Relaxed structures: CaTeF6

In CaTeF6, every Ca atom was replaced by Sr or Ba. Each began in the structure of CaTeF6, and the atoms and the lattice relaxed within its symmetry.

CaTeF6 (Fm-3m), relaxed in PBEsol (VASP):
{"group": "Fm-3m", "cell": {"a": 8.641}, "sites": [["Ca", "4a", 0, 0, 0], ["F", "24e", 0, 0, 0.2601], ["Te", "4b", 0, 0, 0.5]]}

CaTeF6 (Fm-3m), relaxed in r2SCAN (VASP):
{"group": "Fm-3m", "cell": {"a": 8.658}, "sites": [["Ca", "4a", 0, 0, 0], ["F", "24e", 0, 0, 0.2607], ["Te", "4b", 0, 0, 0.5]]}

CaTeF6 (Fm-3m), relaxed in WC (SIESTA):
{"group": "Fm-3m", "cell": {"a": 8.688}, "sites": [["Ca", "4a", 0, 0, 0], ["F", "24e", 0, 0, 0.2579], ["Te", "4b", 0, 0, 0.5]]}

SrTeF6 (Fm-3m), relaxed in PBEsol (VASP):
{"group": "Fm-3m", "cell": {"a": 8.959}, "sites": [["F", "24e", 0, 0, 0.2683], ["Sr", "4a", 0, 0, 0], ["Te", "4b", 0, 0, 0.5]]}

SrTeF6 (Fm-3m), relaxed in r2SCAN (VASP):
{"group": "Fm-3m", "cell": {"a": 8.981}, "sites": [["F", "24e", 0, 0, 0.2691], ["Sr", "4a", 0, 0, 0], ["Te", "4b", 0, 0, 0.5]]}

SrTeF6 (Fm-3m), relaxed in WC (SIESTA):
{"group": "Fm-3m", "cell": {"a": 9.001}, "sites": [["F", "24e", 0, 0, 0.2662], ["Sr", "4a", 0, 0, 0], ["Te", "4b", 0, 0, 0.5]]}

BaTeF6 (Fm-3m), relaxed in PBEsol (VASP):
{"group": "Fm-3m", "cell": {"a": 9.28}, "sites": [["Ba", "4a", 0, 0, 0], ["F", "24e", 0, 0, 0.2761], ["Te", "4b", 0, 0, 0.5]]}

BaTeF6 (Fm-3m), relaxed in r2SCAN (VASP):
{"group": "Fm-3m", "cell": {"a": 9.329}, "sites": [["Ba", "4a", 0, 0, 0], ["F", "24e", 0, 0, 0.2775], ["Te", "4b", 0, 0, 0.5]]}

BaTeF6 (Fm-3m), relaxed in WC (SIESTA):
{"group": "Fm-3m", "cell": {"a": 9.328}, "sites": [["Ba", "4a", 0, 0, 0], ["F", "24e", 0, 0, 0.2742], ["Te", "4b", 0, 0, 0.5]]}

SrTeF6 (Fm-3m), held on the lattice of CaTeF6, relaxed in HSE06 (VASP):
{"group": "Fm-3m", "cell": {"a": 8.668}, "sites": [["F", "24e", 0, 0, 0.2658], ["Sr", "4a", 0, 0, 0], ["Te", "4b", 0, 0, 0.5]]}

SrTeF6 (Fm-3m), held on the lattice of CaTeF6, relaxed in PBEsol (VASP):
{"group": "Fm-3m", "cell": {"a": 8.642}, "sites": [["F", "24e", 0, 0, 0.2644], ["Sr", "4a", 0, 0, 0], ["Te", "4b", 0, 0, 0.5]]}

SrTeF6 (Fm-3m), held on the lattice of CaTeF6, relaxed in r2SCAN (VASP):
{"group": "Fm-3m", "cell": {"a": 8.658}, "sites": [["F", "24e", 0, 0, 0.2651], ["Sr", "4a", 0, 0, 0], ["Te", "4b", 0, 0, 0.5]]}

SrTeF6 (Fm-3m), held on the lattice of CaTeF6, relaxed in WC (SIESTA):
{"group": "Fm-3m", "cell": {"a": 8.689}, "sites": [["F", "24e", 0, 0, 0.2627], ["Sr", "4a", 0, 0, 0], ["Te", "4b", 0, 0, 0.5]]}
